Relaxed structures from a DFT study of AlH3(NMe3) adsorbed on Ir(111), with a quarter layer of O in fcc hollows (2×2)

They can include metastable forms and reference structures, such as a clean host or a free molecule. Learned potentials proposed many of the starting structures, and made any amorphous part.

A slab (AlC3H12Ir64NO4), relaxed in r2SCAN+rVV10 with the first 32 atoms held:
85
Lattice="10.8437 0 0 -5.4218 9.3909 0 0 0 29" pbc="T T F"
Ir 0 1.565 5
Ir 2.711 1.565 5
Ir 5.422 1.565 5
Ir 8.133 1.565 5
Ir -1.355 3.913 5
Ir 1.355 3.913 5
Ir 4.066 3.913 5
Ir 6.777 3.913 5
Ir -2.711 6.261 5
Ir 0 6.261 5
Ir 2.711 6.261 5
Ir 5.422 6.261 5
Ir -4.066 8.608 5
Ir -1.355 8.608 5
Ir 1.355 8.608 5
Ir 4.066 8.608 5
Ir 1.355 0.783 7.213
Ir 4.066 0.783 7.213
Ir 6.777 0.783 7.213
Ir 9.488 0.783 7.213
Ir 0 3.13 7.213
Ir 2.711 3.13 7.213
Ir 5.422 3.13 7.213
Ir 8.133 3.13 7.213
Ir -1.355 5.478 7.213
Ir 1.355 5.478 7.213
Ir 4.066 5.478 7.213
Ir 6.777 5.478 7.213
Ir -2.711 7.826 7.213
Ir 0 7.826 7.213
Ir 2.711 7.826 7.213
Ir 5.422 7.826 7.213
Ir 1.365 2.348 9.397
Ir 6.782 2.343 9.402
Ir -1.356 2.351 9.377
Ir 4.076 2.353 9.382
Ir -2.705 4.694 9.374
Ir 0.002 4.696 9.377
Ir 2.716 4.692 9.38
Ir 5.417 4.695 9.382
Ir -1.345 7.045 9.402
Ir 4.055 7.037 9.443
Ir 6.771 7.044 9.383
Ir 1.363 7.051 9.417
Ir -5.417 9.389 9.37
Ir -2.704 9.388 9.381
Ir 0.011 9.388 9.384
Ir 2.709 9.383 9.399
Ir 0.055 1.597 11.625
Ir 2.659 1.602 11.625
Ir 5.468 1.628 11.618
Ir 8.097 1.624 11.625
Ir 1.342 3.839 11.613
Ir -1.353 3.921 11.552
Ir 4.067 3.905 11.586
Ir 6.787 3.879 11.627
Ir -2.664 6.292 11.626
Ir -0.068 6.284 11.606
Ir 5.453 6.311 11.637
Ir -4.06 8.622 11.558
Ir -1.366 8.555 11.618
Ir 4.102 8.61 11.623
Ir 2.757 6.3 11.746
Ir 1.344 8.649 11.726
H 3.953 5.339 12.699
O 4.057 0.789 12.851
O 9.508 0.856 12.879
O 1.265 5.406 12.887
O 6.832 5.471 12.896
H 1.106 9.015 13.287
Al 2.493 7.754 13.759
H -0.323 6.112 14.417
H -0.644 7.852 14.525
H 3.668 8.126 14.756
C -0.212 6.995 15.041
H 1.724 5.202 15.262
N 1.225 7.245 15.308
H 0.877 9.274 15.777
C 1.819 6.045 15.945
H -0.733 6.84 15.991
H 2.872 6.236 16.155
C 1.31 8.39 16.249
H 2.351 8.586 16.495
H 1.296 5.824 16.88
H 0.746 8.157 17.157

A slab (AlC3H12Ir64NO4), relaxed in r2SCAN+rVV10 with the first 32 atoms held:
85
Lattice="10.8437 0 0 -5.4218 9.3909 0 0 0 29" pbc="T T F"
Ir 0 1.565 5
Ir 2.711 1.565 5
Ir 5.422 1.565 5
Ir 8.133 1.565 5
Ir -1.355 3.913 5
Ir 1.355 3.913 5
Ir 4.066 3.913 5
Ir 6.777 3.913 5
Ir -2.711 6.261 5
Ir 0 6.261 5
Ir 2.711 6.261 5
Ir 5.422 6.261 5
Ir -4.066 8.608 5
Ir -1.355 8.608 5
Ir 1.355 8.608 5
Ir 4.066 8.608 5
Ir 1.355 0.783 7.213
Ir 4.066 0.783 7.213
Ir 6.777 0.783 7.213
Ir 9.488 0.783 7.213
Ir 0 3.13 7.213
Ir 2.711 3.13 7.213
Ir 5.422 3.13 7.213
Ir 8.133 3.13 7.213
Ir -1.355 5.478 7.213
Ir 1.355 5.478 7.213
Ir 4.066 5.478 7.213
Ir 6.777 5.478 7.213
Ir -2.711 7.826 7.213
Ir 0 7.826 7.213
Ir 2.711 7.826 7.213
Ir 5.422 7.826 7.213
Ir -1.355 2.347 9.384
Ir 4.076 2.346 9.387
Ir 6.782 2.339 9.403
Ir 1.36 2.356 9.411
Ir -2.705 4.69 9.379
Ir -0.002 4.697 9.383
Ir 2.72 4.698 9.38
Ir 5.425 4.691 9.382
Ir -4.063 7.046 9.38
Ir -1.347 7.045 9.398
Ir 1.359 7.049 9.395
Ir 4.066 7.045 9.399
Ir -5.418 9.387 9.379
Ir -2.706 9.387 9.384
Ir 0.012 9.383 9.394
Ir 2.703 9.382 9.401
Ir 0.057 1.597 11.635
Ir 2.653 1.602 11.638
Ir 5.475 1.602 11.632
Ir 8.082 1.599 11.629
Ir -1.351 3.913 11.561
Ir 1.356 3.852 11.617
Ir 4.066 3.914 11.558
Ir 6.778 3.854 11.634
Ir -2.671 6.287 11.627
Ir -0.079 6.283 11.595
Ir 2.791 6.282 11.596
Ir 5.382 6.29 11.631
Ir -1.375 8.549 11.628
Ir -4.066 8.61 11.558
Ir 4.086 8.559 11.626
Ir 1.357 8.582 11.701
O 4.051 0.787 12.842
O 9.505 0.792 12.849
O 1.355 5.518 12.897
O 6.779 5.478 12.853
H 1.33 8.813 13.285
Al 1.366 7.078 14.182
H 2.845 6.68 14.641
H 5.554 0.678 14.714
H 7.919 0.741 14.672
H -0.102 6.67 14.667
H 3.454 8.899 15.507
C 5.569 0.077 15.621
C 7.981 0.126 15.568
H -0.724 8.813 15.621
N 1.371 8.647 15.653
H 8.039 0.778 16.446
H 5.533 0.741 16.492
H 2.322 7.289 16.947
C 1.415 7.893 16.92
H 0.544 7.24 16.979
H 1.411 8.584 17.769

A slab (AlC3H12Ir64NO4), relaxed in r2SCAN+rVV10 with the first 32 atoms held:
85
Lattice="10.8437 0 0 -5.4218 9.3909 0 0 0 29" pbc="T T F"
Ir 0 1.565 5
Ir 2.711 1.565 5
Ir 5.422 1.565 5
Ir 8.133 1.565 5
Ir -1.355 3.913 5
Ir 1.355 3.913 5
Ir 4.066 3.913 5
Ir 6.777 3.913 5
Ir -2.711 6.261 5
Ir 0 6.261 5
Ir 2.711 6.261 5
Ir 5.422 6.261 5
Ir -4.066 8.608 5
Ir -1.355 8.608 5
Ir 1.355 8.608 5
Ir 4.066 8.608 5
Ir 1.355 0.783 7.213
Ir 4.066 0.783 7.213
Ir 6.777 0.783 7.213
Ir 9.488 0.783 7.213
Ir 0 3.13 7.213
Ir 2.711 3.13 7.213
Ir 5.422 3.13 7.213
Ir 8.133 3.13 7.213
Ir -1.355 5.478 7.213
Ir 1.355 5.478 7.213
Ir 4.066 5.478 7.213
Ir 6.777 5.478 7.213
Ir -2.711 7.826 7.213
Ir 0 7.826 7.213
Ir 2.711 7.826 7.213
Ir 5.422 7.826 7.213
Ir 5.418 0.008 9.42
Ir -1.35 2.342 9.379
Ir 1.348 2.347 9.404
Ir 4.075 2.336 9.428
Ir 6.781 2.345 9.424
Ir -2.71 4.697 9.372
Ir 0.004 4.695 9.377
Ir 2.719 4.684 9.376
Ir 5.419 4.691 9.386
Ir -1.356 7.031 9.399
Ir 1.355 7.049 9.376
Ir 4.074 7.043 9.405
Ir -4.057 7.056 9.394
Ir -5.403 9.387 9.39
Ir -2.708 9.389 9.445
Ir 2.709 9.383 9.386
Ir -0.004 1.604 11.606
Ir 5.469 1.593 11.63
Ir 8.119 1.584 11.619
Ir -1.363 3.911 11.561
Ir 1.33 3.9 11.602
Ir 4.071 3.917 11.556
Ir 6.793 3.892 11.612
Ir -2.682 6.238 11.604
Ir -0.025 6.246 11.611
Ir 2.754 6.287 11.63
Ir 5.368 6.279 11.634
Ir -4.076 8.602 11.629
Ir 1.356 8.61 11.556
Ir 4.054 8.553 11.631
Ir 2.668 1.61 11.662
Ir -1.337 8.548 11.659
O 9.48 0.764 12.893
O 1.374 5.487 12.892
O 6.758 5.478 12.895
H 2.437 1.893 13.244
H -1.211 8.203 13.24
H -4.207 8.569 13.215
Al 3.901 0.684 13.589
O 5.374 1.55 13.677
H 1.165 0.587 14.948
H -3.111 7.805 14.891
N 3.207 0.264 15.407
H 2.031 2.021 15.536
H -1.437 7.686 15.467
C -2.391 8.192 15.612
C 1.909 0.945 15.659
H 5.178 0.283 16.169
H 4.361 1.845 16.206
C 4.227 0.776 16.361
H -2.749 8.014 16.63
H 1.582 0.729 16.68
H 3.897 0.578 17.384

A slab (AlC3H12Ir64NO4), relaxed in r2SCAN+rVV10 with the first 32 atoms held:
85
Lattice="10.8437 0 0 -5.4218 9.3909 0 0 0 29" pbc="T T F"
Ir 0 1.565 5
Ir 2.711 1.565 5
Ir 5.422 1.565 5
Ir 8.133 1.565 5
Ir -1.355 3.913 5
Ir 1.355 3.913 5
Ir 4.066 3.913 5
Ir 6.777 3.913 5
Ir -2.711 6.261 5
Ir 0 6.261 5
Ir 2.711 6.261 5
Ir 5.422 6.261 5
Ir -4.066 8.608 5
Ir -1.355 8.608 5
Ir 1.355 8.608 5
Ir 4.066 8.608 5
Ir 1.355 0.783 7.213
Ir 4.066 0.783 7.213
Ir 6.777 0.783 7.213
Ir 9.488 0.783 7.213
Ir 0 3.13 7.213
Ir 2.711 3.13 7.213
Ir 5.422 3.13 7.213
Ir 8.133 3.13 7.213
Ir -1.355 5.478 7.213
Ir 1.355 5.478 7.213
Ir 4.066 5.478 7.213
Ir 6.777 5.478 7.213
Ir -2.711 7.826 7.213
Ir 0 7.826 7.213
Ir 2.711 7.826 7.213
Ir 5.422 7.826 7.213
Ir -1.352 2.349 9.389
Ir 1.358 2.346 9.396
Ir 4.071 2.349 9.383
Ir 6.782 2.346 9.397
Ir -2.701 4.69 9.384
Ir 0 4.691 9.389
Ir 2.72 4.691 9.377
Ir 5.422 4.691 9.382
Ir -4.062 7.045 9.382
Ir -1.351 7.04 9.396
Ir 1.359 7.046 9.381
Ir 4.071 7.041 9.399
Ir -5.413 9.386 9.378
Ir -2.71 9.387 9.383
Ir 0.008 9.386 9.38
Ir 2.711 9.386 9.382
Ir 0.065 1.592 11.625
Ir 2.652 1.599 11.635
Ir 5.478 1.597 11.633
Ir 8.065 1.596 11.631
Ir 1.365 3.844 11.623
Ir 6.769 3.842 11.628
Ir -1.355 3.912 11.588
Ir 4.068 3.913 11.559
Ir -2.654 6.302 11.626
Ir -0.06 6.303 11.63
Ir 2.769 6.293 11.633
Ir 5.359 6.297 11.634
Ir -1.355 8.543 11.633
Ir 4.067 8.541 11.633
Ir -4.065 8.607 11.559
Ir 1.357 8.607 11.56
O 4.066 0.783 12.834
O 9.487 0.788 12.83
O 1.35 5.476 12.832
O 6.775 5.479 12.832
H -1.433 3.915 13.609
H 0.104 3.995 14.55
C -0.925 3.644 14.596
H -2.132 6.063 14.612
H -0.973 2.561 14.694
H 7.267 4.076 14.84
C -1.601 5.766 15.524
H -0.562 6.088 15.465
N -1.641 4.297 15.676
C 7.807 3.816 15.757
H 7.814 2.736 15.893
H -2.075 6.224 16.39
H 7.324 4.283 16.613
H 0.805 4.38 17.055
H -0.788 2.178 17.314
Al -0.63 3.767 17.41
H -1.543 4.552 18.461

A slab (AlC3H12Ir64NO4), relaxed in r2SCAN+rVV10 with the first 32 atoms held:
85
Lattice="10.8437 0 0 -5.4218 9.3909 0 0 0 29" pbc="T T F"
Ir 0 1.565 5
Ir 2.711 1.565 5
Ir 5.422 1.565 5
Ir 8.133 1.565 5
Ir -1.355 3.913 5
Ir 1.355 3.913 5
Ir 4.066 3.913 5
Ir 6.777 3.913 5
Ir -2.711 6.261 5
Ir 0 6.261 5
Ir 2.711 6.261 5
Ir 5.422 6.261 5
Ir -4.066 8.608 5
Ir -1.355 8.608 5
Ir 1.355 8.608 5
Ir 4.066 8.608 5
Ir 1.355 0.783 7.213
Ir 4.066 0.783 7.213
Ir 6.777 0.783 7.213
Ir 9.488 0.783 7.213
Ir 0 3.13 7.213
Ir 2.711 3.13 7.213
Ir 5.422 3.13 7.213
Ir 8.133 3.13 7.213
Ir -1.355 5.478 7.213
Ir 1.355 5.478 7.213
Ir 4.066 5.478 7.213
Ir 6.777 5.478 7.213
Ir -2.711 7.826 7.213
Ir 0 7.826 7.213
Ir 2.711 7.826 7.213
Ir 5.422 7.826 7.213
Ir -1.351 2.348 9.383
Ir 1.361 2.346 9.397
Ir 6.78 2.346 9.397
Ir 4.07 2.351 9.39
Ir -2.702 4.69 9.379
Ir 0 4.691 9.383
Ir 2.719 4.691 9.384
Ir 5.422 4.691 9.389
Ir -4.061 7.046 9.38
Ir -1.351 7.041 9.399
Ir 1.359 7.045 9.381
Ir 4.07 7.04 9.396
Ir -5.414 9.386 9.38
Ir -2.711 9.386 9.381
Ir 0.008 9.386 9.378
Ir 2.712 9.387 9.383
Ir 0.057 1.597 11.633
Ir 2.645 1.595 11.628
Ir 5.486 1.593 11.626
Ir 8.074 1.599 11.636
Ir 1.348 3.841 11.63
Ir 6.785 3.843 11.629
Ir -1.354 3.912 11.559
Ir 4.068 3.911 11.588
Ir -2.652 6.293 11.633
Ir -0.06 6.295 11.635
Ir 2.769 6.304 11.625
Ir 5.363 6.303 11.626
Ir -1.354 8.538 11.632
Ir 4.067 8.543 11.633
Ir -4.064 8.607 11.56
Ir 1.357 8.607 11.559
O 4.066 0.779 12.832
O 9.488 0.782 12.834
O 1.361 5.475 12.83
O 6.773 5.476 12.831
H 4.068 3.847 13.605
C 4.07 4.412 14.598
H 3.153 4.996 14.644
H 4.951 5.051 14.607
H 2.915 1.975 14.742
H 5.382 2.057 14.685
C 5.365 2.646 15.609
H 6.221 3.319 15.634
C 2.934 2.567 15.663
H 2.038 3.184 15.727
N 4.123 3.443 15.677
H 2.976 1.903 16.525
H 5.404 1.98 16.469
H 2.732 5.322 17.236
H 5.461 5.411 17.172
Al 4.128 4.563 17.425
H 4.192 3.357 18.472

A slab (AlC3H12Ir64NO4), relaxed in r2SCAN+rVV10 with the first 32 atoms held:
85
Lattice="10.8437 0 0 -5.4218 9.3909 0 0 0 29" pbc="T T F"
Ir 0 1.565 5
Ir 2.711 1.565 5
Ir 5.422 1.565 5
Ir 8.133 1.565 5
Ir -1.355 3.913 5
Ir 1.355 3.913 5
Ir 4.066 3.913 5
Ir 6.777 3.913 5
Ir -2.711 6.261 5
Ir 0 6.261 5
Ir 2.711 6.261 5
Ir 5.422 6.261 5
Ir -4.066 8.608 5
Ir -1.355 8.608 5
Ir 1.355 8.608 5
Ir 4.066 8.608 5
Ir 1.355 0.783 7.213
Ir 4.066 0.783 7.213
Ir 6.777 0.783 7.213
Ir 9.488 0.783 7.213
Ir 0 3.13 7.213
Ir 2.711 3.13 7.213
Ir 5.422 3.13 7.213
Ir 8.133 3.13 7.213
Ir -1.355 5.478 7.213
Ir 1.355 5.478 7.213
Ir 4.066 5.478 7.213
Ir 6.777 5.478 7.213
Ir -2.711 7.826 7.213
Ir 0 7.826 7.213
Ir 2.711 7.826 7.213
Ir 5.422 7.826 7.213
Ir 1.36 2.345 9.399
Ir 4.07 2.35 9.381
Ir 6.781 2.345 9.396
Ir -1.35 2.35 9.381
Ir -2.703 4.691 9.38
Ir 0 4.691 9.381
Ir 2.719 4.691 9.378
Ir 5.423 4.692 9.383
Ir -4.062 7.044 9.383
Ir -1.35 7.042 9.396
Ir 1.359 7.046 9.39
Ir 4.069 7.042 9.397
Ir -5.413 9.386 9.379
Ir -2.711 9.386 9.382
Ir 0.008 9.386 9.384
Ir 2.712 9.387 9.389
Ir 0.059 1.598 11.634
Ir 2.651 1.599 11.635
Ir 5.478 1.608 11.624
Ir 8.073 1.608 11.627
Ir 1.357 3.843 11.632
Ir 6.778 3.848 11.633
Ir -1.353 3.911 11.56
Ir 4.067 3.912 11.559
Ir -2.654 6.293 11.633
Ir -0.066 6.29 11.627
Ir 2.775 6.288 11.627
Ir 5.363 6.295 11.636
Ir -1.362 8.537 11.629
Ir 4.074 8.538 11.629
Ir -4.065 8.608 11.559
Ir 1.357 8.607 11.588
O 4.071 0.78 12.831
O 9.483 0.781 12.831
O 1.355 5.476 12.833
O 6.778 5.478 12.834
H 1.387 8.536 13.61
H 5.955 0.419 14.557
H -0.091 6.831 14.62
C 1.365 9.109 14.598
H 7.74 0.236 14.69
H 2.358 6.613 14.826
C -0.101 7.437 15.534
H -0.912 8.164 15.485
C 2.312 7.207 15.745
N 1.181 8.157 15.677
H 3.237 7.768 15.874
H -0.244 6.794 16.4
H 2.168 6.55 16.6
H 5.287 0.817 17.074
H 7.997 0.583 17.306
Al 1.132 9.292 17.414
H 0.939 8.102 18.464

A slab (AlC3H12Ir64NO4), relaxed in rev-vdW-DF2 with the first 32 atoms held:
85
Lattice="10.9141 0 0 -5.4571 9.4519 0 0 0 29.1885" pbc="T T F"
Ir 0 1.575 5.033
Ir 2.729 1.575 5.033
Ir 5.457 1.575 5.033
Ir 8.186 1.575 5.033
Ir -1.364 3.938 5.033
Ir 1.364 3.938 5.033
Ir 4.092 3.938 5.033
Ir 6.821 3.938 5.033
Ir -2.729 6.302 5.033
Ir 0 6.302 5.033
Ir 2.729 6.302 5.033
Ir 5.457 6.302 5.033
Ir -4.092 8.664 5.033
Ir -1.364 8.664 5.033
Ir 1.364 8.664 5.033
Ir 4.092 8.664 5.033
Ir 1.364 0.788 7.26
Ir 4.092 0.788 7.26
Ir 6.821 0.788 7.26
Ir 9.55 0.788 7.26
Ir 0 3.15 7.26
Ir 2.729 3.15 7.26
Ir 5.457 3.15 7.26
Ir 8.186 3.15 7.26
Ir -1.364 5.514 7.26
Ir 1.364 5.514 7.26
Ir 4.092 5.514 7.26
Ir 6.821 5.514 7.26
Ir -2.729 7.877 7.26
Ir 0 7.877 7.26
Ir 2.729 7.877 7.26
Ir 5.457 7.877 7.26
Ir -1.361 2.363 9.445
Ir -2.722 4.722 9.44
Ir 0.001 4.722 9.445
Ir 2.735 4.722 9.445
Ir 5.457 4.722 9.449
Ir -4.089 7.091 9.443
Ir 1.367 7.09 9.444
Ir -5.451 9.449 9.442
Ir -2.728 9.448 9.444
Ir 0.006 9.448 9.44
Ir 2.73 9.449 9.445
Ir 1.368 2.362 9.464
Ir 4.096 2.366 9.45
Ir 6.823 2.362 9.464
Ir -1.361 7.087 9.466
Ir 4.096 7.087 9.463
Ir -1.363 3.938 11.634
Ir -4.091 8.663 11.635
Ir 1.365 8.663 11.634
Ir 0.052 1.605 11.706
Ir 2.668 1.603 11.701
Ir 5.515 1.601 11.699
Ir 8.131 1.607 11.71
Ir 1.358 3.874 11.702
Ir 4.094 3.936 11.66
Ir 6.828 3.875 11.701
Ir -2.676 6.331 11.707
Ir -0.055 6.333 11.709
Ir 2.78 6.34 11.698
Ir 5.403 6.341 11.699
Ir -1.364 8.601 11.706
Ir 4.093 8.604 11.706
O 4.092 0.786 12.929
O 9.55 0.787 12.928
O 1.37 5.511 12.926
O 6.816 5.511 12.927
H 4.099 3.911 13.747
H 5.397 2.064 14.831
C 4.106 4.451 14.759
H 3.191 5.054 14.814
H 5.001 5.085 14.786
H 2.908 2.014 14.874
C 2.935 2.604 15.807
C 5.375 2.648 15.767
H 6.248 3.312 15.81
N 4.141 3.465 15.833
H 2.041 3.238 15.872
H 5.398 1.966 16.626
H 2.961 1.927 16.669
H 2.761 5.371 17.414
H 5.507 5.417 17.368
Al 4.151 4.59 17.609
H 4.19 3.364 18.647

A slab (AlC3H12Ir64NO4), relaxed in vdW-DF2 with the first 32 atoms held:
85
Lattice="11.2731 0 0 -5.6365 9.7628 0 0 0 30.1484" pbc="T T F"
Ir 0 1.627 5.198
Ir 2.818 1.627 5.198
Ir 5.637 1.627 5.198
Ir 8.455 1.627 5.198
Ir -1.409 4.068 5.198
Ir 1.409 4.068 5.198
Ir 4.227 4.068 5.198
Ir 7.045 4.068 5.198
Ir -2.818 6.509 5.198
Ir 0 6.509 5.198
Ir 2.818 6.509 5.198
Ir 5.637 6.509 5.198
Ir -4.227 8.949 5.198
Ir -1.409 8.949 5.198
Ir 1.409 8.949 5.198
Ir 4.227 8.949 5.198
Ir 1.409 0.814 7.499
Ir 4.227 0.814 7.499
Ir 7.045 0.814 7.499
Ir 9.864 0.814 7.499
Ir 0 3.254 7.499
Ir 2.818 3.254 7.499
Ir 5.637 3.254 7.499
Ir 8.455 3.254 7.499
Ir -1.409 5.695 7.499
Ir 1.409 5.695 7.499
Ir 4.227 5.695 7.499
Ir 7.045 5.695 7.499
Ir -2.818 8.136 7.499
Ir 0 8.136 7.499
Ir 2.818 8.136 7.499
Ir 5.637 8.136 7.499
Ir -1.407 2.441 9.747
Ir 4.229 2.442 9.747
Ir -2.81 4.877 9.741
Ir 0 4.879 9.746
Ir 2.826 4.877 9.741
Ir 5.638 4.88 9.746
Ir -4.224 7.323 9.745
Ir 1.411 7.323 9.746
Ir -5.629 9.759 9.741
Ir -2.818 9.76 9.745
Ir 0.008 9.758 9.741
Ir 2.819 9.761 9.746
Ir 1.41 2.441 9.768
Ir 7.045 2.441 9.769
Ir -1.409 7.322 9.772
Ir 4.228 7.322 9.768
Ir -1.407 4.067 12.006
Ir 4.23 4.065 12.01
Ir -4.225 8.948 12.006
Ir 1.411 8.948 12.006
Ir 0.093 1.681 12.112
Ir 2.715 1.683 12.109
Ir 5.731 1.678 12.109
Ir 8.354 1.685 12.114
Ir 1.406 3.959 12.106
Ir 7.049 3.958 12.108
Ir -2.725 6.564 12.114
Ir -0.101 6.568 12.117
Ir 2.911 6.567 12.106
Ir 5.535 6.572 12.107
Ir -1.41 8.844 12.115
Ir 4.227 8.843 12.111
O 9.862 0.815 13.244
O 1.412 5.695 13.245
O 7.037 5.694 13.242
O 4.225 0.82 13.252
H 4.3 4.068 14.499
H 2.105 3.112 15.252
H 3.959 5.577 15.393
C 4.394 4.582 15.476
H 4.209 1.89 15.73
H 5.451 4.662 15.726
H 1.798 4.678 16.049
C 2.223 3.683 16.18
N 3.678 3.81 16.531
C 4.289 2.443 16.672
H 5.337 2.551 16.948
H 1.707 3.171 16.991
H 3.766 1.903 17.46
H 3.163 6.245 17.906
Al 3.869 4.884 18.348
H 5.458 4.902 18.47
H 3.058 3.91 19.311

A slab (AlC3H12Ir64NO4), relaxed in rev-vdW-DF2 with the first 32 atoms held:
85
Lattice="10.9141 0 0 -5.4571 9.4519 0 0 0 29.1885" pbc="T T F"
Ir 0 1.575 5.033
Ir 2.729 1.575 5.033
Ir 5.457 1.575 5.033
Ir 8.186 1.575 5.033
Ir -1.364 3.938 5.033
Ir 1.364 3.938 5.033
Ir 4.092 3.938 5.033
Ir 6.821 3.938 5.033
Ir -2.729 6.302 5.033
Ir 0 6.302 5.033
Ir 2.729 6.302 5.033
Ir 5.457 6.302 5.033
Ir -4.092 8.664 5.033
Ir -1.364 8.664 5.033
Ir 1.364 8.664 5.033
Ir 4.092 8.664 5.033
Ir 1.364 0.788 7.26
Ir 4.092 0.788 7.26
Ir 6.821 0.788 7.26
Ir 9.55 0.788 7.26
Ir 0 3.15 7.26
Ir 2.729 3.15 7.26
Ir 5.457 3.15 7.26
Ir 8.186 3.15 7.26
Ir -1.364 5.514 7.26
Ir 1.364 5.514 7.26
Ir 4.092 5.514 7.26
Ir 6.821 5.514 7.26
Ir -2.729 7.877 7.26
Ir 0 7.877 7.26
Ir 2.729 7.877 7.26
Ir 5.457 7.877 7.26
Ir -1.36 2.357 9.44
Ir -2.729 4.728 9.434
Ir 0.003 4.726 9.439
Ir 2.735 4.716 9.438
Ir 5.454 4.722 9.447
Ir 1.363 7.094 9.438
Ir 2.726 9.444 9.447
Ir 2.731 -0.001 9.506
Ir 5.451 0.01 9.482
Ir 1.356 2.363 9.468
Ir 4.101 2.35 9.488
Ir 6.824 2.36 9.49
Ir -4.085 7.102 9.455
Ir -1.365 7.077 9.464
Ir 4.1 7.089 9.472
Ir -5.439 9.448 9.452
Ir -1.373 3.936 11.635
Ir 4.097 3.944 11.63
Ir 1.364 8.665 11.631
Ir -0.007 1.612 11.678
Ir 2.684 1.621 11.733
Ir 5.505 1.602 11.709
Ir 8.176 1.592 11.691
Ir 1.339 3.928 11.675
Ir 6.835 3.92 11.685
Ir -2.702 6.278 11.677
Ir -0.021 6.286 11.684
Ir 2.769 6.326 11.703
Ir 5.407 6.316 11.707
Ir -1.347 8.604 11.73
Ir 4.08 8.612 11.703
Ir -4.102 8.657 11.699
O 9.543 0.768 12.984
O 1.384 5.523 12.982
O 6.803 5.513 12.985
H 2.443 1.918 13.326
H -1.219 8.249 13.325
H -4.222 8.608 13.3
Al 3.91 0.685 13.675
O 5.398 1.554 13.766
H 1.138 0.495 15.003
H -3.078 7.822 15.008
N 3.195 0.272 15.511
H 1.933 1.986 15.588
H -1.39 7.784 15.598
C 1.858 0.899 15.727
C -2.374 8.252 15.732
H 5.162 0.396 16.306
H 4.263 1.929 16.305
C 4.177 0.849 16.475
H 1.517 0.682 16.753
H -2.732 8.067 16.758
H 3.838 0.652 17.505

A slab (AlC3H12Ir64NO4), relaxed in vdW-DF2 with the first 32 atoms held:
85
Lattice="11.2731 0 0 -5.6365 9.7628 0 0 0 30.1484" pbc="T T F"
Ir 0 1.627 5.198
Ir 2.818 1.627 5.198
Ir 5.637 1.627 5.198
Ir 8.455 1.627 5.198
Ir -1.409 4.068 5.198
Ir 1.409 4.068 5.198
Ir 4.227 4.068 5.198
Ir 7.045 4.068 5.198
Ir -2.818 6.509 5.198
Ir 0 6.509 5.198
Ir 2.818 6.509 5.198
Ir 5.637 6.509 5.198
Ir -4.227 8.949 5.198
Ir -1.409 8.949 5.198
Ir 1.409 8.949 5.198
Ir 4.227 8.949 5.198
Ir 1.409 0.814 7.499
Ir 4.227 0.814 7.499
Ir 7.045 0.814 7.499
Ir 9.864 0.814 7.499
Ir 0 3.254 7.499
Ir 2.818 3.254 7.499
Ir 5.637 3.254 7.499
Ir 8.455 3.254 7.499
Ir -1.409 5.695 7.499
Ir 1.409 5.695 7.499
Ir 4.227 5.695 7.499
Ir 7.045 5.695 7.499
Ir -2.818 8.136 7.499
Ir 0 8.136 7.499
Ir 2.818 8.136 7.499
Ir 5.637 8.136 7.499
Ir -1.405 2.433 9.741
Ir -2.819 4.885 9.734
Ir 0.004 4.883 9.738
Ir 2.826 4.869 9.737
Ir 5.633 4.879 9.748
Ir 1.405 7.328 9.738
Ir 2.816 9.757 9.747
Ir 2.817 0 9.817
Ir 5.627 0.009 9.784
Ir 1.401 2.439 9.773
Ir 4.232 2.424 9.791
Ir 7.044 2.438 9.796
Ir -4.22 7.336 9.761
Ir -1.415 7.317 9.772
Ir 4.232 7.324 9.774
Ir -5.616 9.758 9.755
Ir -1.415 4.066 12.009
Ir 4.232 4.073 11.997
Ir 1.406 8.95 11.997
Ir 0.03 1.697 12.079
Ir 2.768 1.676 12.143
Ir 5.695 1.661 12.097
Ir 8.4 1.678 12.096
Ir 1.375 4.016 12.074
Ir 7.069 3.999 12.092
Ir -2.746 6.498 12.077
Ir -0.068 6.511 12.083
Ir 5.531 6.549 12.116
Ir 2.887 6.552 12.115
Ir 4.208 8.847 12.115
Ir -4.24 8.936 12.088
Ir -1.397 8.887 12.141
O 9.851 0.79 13.306
O 1.425 5.707 13.32
O 7.014 5.698 13.306
H -4.342 8.886 13.703
H 2.61 1.912 13.777
H -1.295 8.646 13.778
Al 4.048 0.723 14.116
O 5.542 1.58 14.212
H 1.25 0.418 15.507
H -3.021 8.117 15.576
N 3.332 0.326 15.992
H 1.952 1.961 16.034
H -1.336 8.187 16.135
C 1.94 0.886 16.206
C -2.335 8.6 16.269
H 5.288 0.596 16.807
H 4.305 2.063 16.766
C 4.287 0.992 16.961
H 1.626 0.681 17.233
H -2.666 8.432 17.297
H 3.955 0.801 17.985
